Relaxed point defects in TiWC2 (R3m)

Each is one defect in a periodic cell, named by the atoms that it adds and removes. Nearby atoms may have rearranged, and its site needn't be the most stable one. Unless it was free, the lattice is the bulk crystal's, which may come from another functional.

Cu in place of one Ti atom (C54CuTi26W27), relaxed in r2SCAN:
108
Lattice="-3.0029 3.4675 15.5943 -7.5073 -4.3343 15.5943 -1.5015 -0.8669 31.1886" pbc="T T T"
C -1.505 -0.869 5.078
W -3.013 -1.74 6.356
W -1.5 0.866 6.369
C -1.507 -0.87 7.648
C -2.994 -1.729 10.222
C -1.507 0.87 10.252
W -1.498 -0.865 11.521
C -3.001 -1.733 12.919
C -1.502 0.867 12.922
W -6.005 -3.467 14.322
W -4.504 -0.867 14.322
W -1.501 -0.866 14.326
W -3.002 1.733 14.328
C -7.507 -4.334 15.604
C -6.005 -1.734 15.602
C -3.003 -1.734 15.602
C -4.504 0.867 15.604
C -1.502 0.867 15.605
Ti -4.505 -2.601 16.874
Ti -3.003 0 16.874
C -6.006 -3.467 18.141
C -4.503 -0.867 18.141
C -1.502 -0.867 18.141
C -3.003 1.734 18.141
Ti -7.507 -4.334 19.415
Ti -6.005 -1.733 19.411
Ti -3.002 -1.733 19.411
Ti -4.504 0.866 19.412
C -7.507 -2.596 20.672
C -4.506 -2.601 20.674
C -6.004 -0.001 20.667
C -3.003 0.002 20.674
W -7.507 -0.855 21.949
W -6.007 -3.468 21.963
W -4.503 -0.868 21.963
W -1.503 -0.868 21.963
W -3.003 1.735 21.963
C -7.507 -2.595 23.243
C -4.513 -2.606 23.279
C -6.006 -0.001 23.268
C -3.003 0.01 23.279
Cu -7.508 -4.334 24.55
Ti -6.029 -1.772 24.542
Ti -3.003 -1.734 24.55
Ti -4.483 0.905 24.542
C -5.999 -3.464 25.847
C -7.507 -0.877 25.816
C -4.504 -0.867 25.824
C -1.502 -0.867 25.824
C -3.003 1.727 25.846
W -7.508 -2.604 27.115
W -4.496 -2.596 27.12
W -6.006 0 27.11
W -3.003 -0.009 27.12
C -6.006 -3.467 28.516
C -7.507 -0.87 28.513
C -4.505 -0.866 28.52
C -1.501 -0.866 28.52
C -3.003 1.733 28.517
W -7.507 -2.602 29.92
W -4.505 -2.601 29.922
W -6.006 0 29.916
W -3.003 0.001 29.922
C -6.005 -3.467 31.198
C -7.507 -0.866 31.196
C -4.504 -0.866 31.198
C -3.003 1.733 31.199
Ti -7.508 -4.335 32.467
Ti -9.009 -1.733 32.469
Ti -6.006 -1.733 32.468
Ti -3.003 -1.734 32.47
Ti -4.505 0.867 32.469
C -7.507 -2.6 33.734
C -4.504 -2.6 33.734
C -6.006 0.001 33.735
C -3.002 0 33.736
Ti -9.009 -3.468 35.005
Ti -6.005 -3.467 35
Ti -7.507 -0.866 35.005
Ti -4.504 -0.866 35.006
C -7.509 -4.335 36.261
C -9.004 -1.736 36.266
C -6.006 -1.731 36.261
C -4.502 0.866 36.268
W -7.497 -2.607 37.544
W -6.006 0.002 37.557
C -9.004 -1.736 38.837
C -7.508 -4.335 38.862
C -6.006 -1.734 38.862
C -4.496 0.862 38.873
Ti -6.007 -3.468 40.132
Ti -9.031 -3.429 40.136
Ti -7.552 -0.867 40.137
Ti -4.46 -0.868 40.137
C -7.516 -2.596 41.41
C -6.006 0 41.418
W -7.508 -4.335 42.704
W -9.012 -1.732 42.709
W -6.006 -1.734 42.704
W -4.512 0.872 42.715
C -7.51 -2.599 44.107
C -6.006 -0.001 44.114
W -9.01 -1.733 45.515
Ti -9.009 -3.468 48.063
Ti -7.507 -0.867 48.062
C -9.008 -1.734 49.328
Ti -10.51 -2.6 50.599
Ti -10.488 -2.639 55.73

Cu in place of one W atom (C54CuTi27W26), relaxed in r2SCAN:
108
Lattice="-3.0029 3.4675 15.5943 -7.5073 -4.3343 15.5943 -1.5015 -0.8669 31.1886" pbc="T T T"
C -1.498 -0.865 5.087
W -3.003 -1.734 6.382
W -1.498 0.871 6.381
C -1.499 -0.866 7.685
C -3.006 -1.735 10.231
C -1.499 0.874 10.23
W -1.499 -0.866 11.521
C -3.007 -1.736 12.901
C -1.5 0.873 12.902
W -6.004 -3.466 14.212
W -4.504 -0.855 14.326
W -1.499 -0.866 14.337
W -3.011 1.731 14.326
C -7.499 -4.33 15.578
C -6.004 -1.74 15.577
C -2.999 -1.732 15.606
C -4.499 0.866 15.61
Ti -4.503 -2.6 16.852
Ti -3.003 0.002 16.869
C -6.004 -3.466 18.134
C -4.503 -0.868 18.142
C -1.499 -0.865 18.146
C -2.999 1.738 18.143
Ti -7.503 -4.332 19.405
Ti -6.003 -1.733 19.404
Ti -3.001 -1.732 19.407
Ti -4.501 0.868 19.411
C -7.504 -2.598 20.678
C -4.502 -2.599 20.679
C -6.005 0.001 20.679
C -2.999 0.002 20.678
W -6.005 -3.467 21.97
W -7.506 -0.864 21.975
W -4.501 -0.862 21.969
W -1.496 -0.864 21.973
W -2.997 1.734 21.975
C -7.507 -2.596 23.281
C -4.502 -2.599 23.267
C -6.007 0.002 23.281
C -2.996 0.002 23.281
Ti -7.508 -4.335 24.537
Ti -5.997 -1.736 24.525
Ti -3.007 -1.736 24.524
Ti -4.502 0.871 24.537
C -6.009 -3.469 25.823
C -7.461 -0.89 25.826
C -4.502 -0.86 25.823
C -1.542 -0.89 25.827
C -2.996 1.732 25.825
W -7.491 -2.599 27.11
W -4.502 -2.599 27.126
W -5.998 -0.012 27.109
W -3.007 -0.012 27.109
C -5.995 -3.461 28.523
C -4.503 -0.877 28.523
C -2.996 1.732 28.497
C -7.423 -0.915 28.573
C -1.583 -0.914 28.574
W -7.495 -2.604 29.921
W -4.502 -2.6 29.926
W -5.996 -0.006 29.92
W -3.009 -0.005 29.921
C -9.007 -3.469 31.2
C -6.007 -3.468 31.204
C -7.511 -0.862 31.172
C -4.502 -0.862 31.204
Ti -9.007 -1.732 32.448
Ti -7.504 -4.332 32.464
Ti -6.004 -1.733 32.464
Ti -3 -1.732 32.464
Ti -4.502 0.866 32.463
C -7.507 -2.597 33.737
C -4.502 -2.599 33.736
C -6.006 0.002 33.737
C -2.997 0.002 33.737
Ti -9.006 -3.465 35.003
Ti -6.004 -3.466 35.006
Ti -7.506 -0.865 34.998
Ti -4.501 -0.864 35.005
C -7.504 -4.332 36.276
C -9.005 -1.733 36.273
C -6.005 -1.733 36.273
C -4.501 0.87 36.273
W -7.504 -2.601 37.569
W -6 0 37.563
C -7.504 -4.333 38.892
C -9.005 -1.736 38.875
C -6.004 -1.736 38.876
C -4.499 0.871 38.875
Ti -7.505 -0.858 40.119
Ti -4.499 -0.867 40.131
Ti -9.003 -3.468 40.176
Ti -6.008 -3.469 40.177
C -7.504 -2.549 41.42
C -5.999 -0.001 41.417
Cu -7.505 -4.333 42.569
W -8.999 -1.721 42.704
W -6.012 -1.721 42.703
W -4.517 0.87 42.704
C -6.014 0.007 44.118
C -7.506 -2.504 44.167
W -9.005 -1.722 45.515
C -10.51 -2.598 46.795
Ti -9.006 -3.467 48.042
Ti -7.505 -0.865 48.058
C -9.005 -1.735 49.331
Ti -10.507 -2.599 50.597
Ti -10.508 -2.595 55.77

Cu in place of one C atom (C53CuTi27W27), relaxed in r2SCAN:
108
Lattice="-3.0029 3.4675 15.5943 -7.5073 -4.3343 15.5943 -1.5015 -0.8669 31.1886" pbc="T T T"
C -1.519 -0.877 5.111
W -3.001 -1.732 6.393
W -1.504 0.874 6.39
C -1.499 -0.865 7.697
C -3.001 -1.733 10.222
C -1.499 0.868 10.222
W -1.499 -0.866 11.51
C -3.002 -1.733 12.905
C -1.499 0.87 12.906
W -6.003 -3.466 14.319
W -4.504 -0.857 14.306
W -1.499 -0.865 14.306
W -3.008 1.732 14.307
C -2.982 -1.722 15.573
C -1.499 0.847 15.574
Ti -4.384 -2.531 16.747
Ti -3.009 0.007 16.888
Cu -6.003 -3.466 18.15
C -4.502 -0.867 18.142
C -1.499 -0.865 18.146
C -3 1.736 18.142
Ti -3.009 -1.737 19.405
Ti -4.493 0.863 19.385
Ti -7.626 -4.403 19.543
Ti -6.003 -1.591 19.542
C -7.509 -2.596 20.688
C -4.498 -2.597 20.688
C -6.003 0.025 20.705
C -2.996 -0.001 20.681
W -6.004 -3.466 21.973
W -7.513 -0.863 21.984
W -4.494 -0.863 21.984
W -1.499 -0.866 21.971
W -2.998 1.728 21.984
C -7.507 -2.598 23.285
C -4.5 -2.598 23.285
C -6.004 0.001 23.291
C -2.995 -0.002 23.287
Ti -7.506 -4.333 24.557
Ti -6.004 -1.733 24.558
Ti -3.001 -1.733 24.559
Ti -4.503 0.868 24.556
C -6.004 -3.466 25.816
C -7.506 -0.866 25.818
C -4.503 -0.866 25.816
C -1.499 -0.866 25.818
C -3.001 1.736 25.816
W -7.504 -2.6 27.105
W -4.502 -2.599 27.106
W -6.004 0 27.104
W -3.001 0 27.104
C -5.998 -3.463 28.501
C -7.503 -0.866 28.505
C -4.502 -0.871 28.501
C -1.5 -0.866 28.505
C -2.999 1.735 28.5
W -7.497 -2.601 29.902
W -4.502 -2.599 29.912
W -5.997 -0.005 29.901
W -3.007 -0.004 29.902
C -6 -3.464 31.19
C -7.502 -0.868 31.186
C -4.502 -0.869 31.19
C -1.502 -0.867 31.186
C -3.019 1.746 31.168
Ti -9.006 -1.868 32.344
Ti -7.497 -4.328 32.483
Ti -6.012 -1.728 32.463
Ti -2.993 -1.728 32.463
Ti -4.502 0.858 32.482
C -7.506 -2.598 33.736
C -4.502 -2.599 33.732
C -6.004 0.002 33.736
C -2.999 0.002 33.736
Ti -9.006 -3.456 35.001
Ti -6.012 -3.471 34.98
Ti -4.502 -0.855 34.98
Ti -7.383 -0.936 35.136
C -7.51 -4.336 36.275
C -9.006 -1.737 36.282
C -5.983 -1.744 36.3
C -4.502 0.874 36.275
W -7.507 -2.607 37.579
W -5.997 0.006 37.578
C -7.511 -4.336 38.882
C -9.006 -1.735 38.88
C -6.004 -1.733 38.886
C -4.502 0.874 38.882
Ti -4.503 -0.866 40.15
Ti -9.007 -3.467 40.153
Ti -6.004 -3.466 40.151
Ti -7.505 -0.865 40.153
C -7.506 -2.6 41.412
C -6.004 0.001 41.41
W -7.505 -4.333 42.703
W -9.006 -1.732 42.699
W -6.004 -1.732 42.698
W -4.503 0.868 42.698
C -7.505 -2.598 44.099
C -6.008 0.004 44.095
W -9.004 -1.724 45.496
C -7.505 -2.595 46.78
C -6.007 0.004 46.784
Ti -9.124 -3.398 47.938
Ti -7.505 -0.875 48.057
C -9.006 -1.734 49.33
Ti -10.499 -2.604 50.595
Ti -10.509 -2.599 55.747
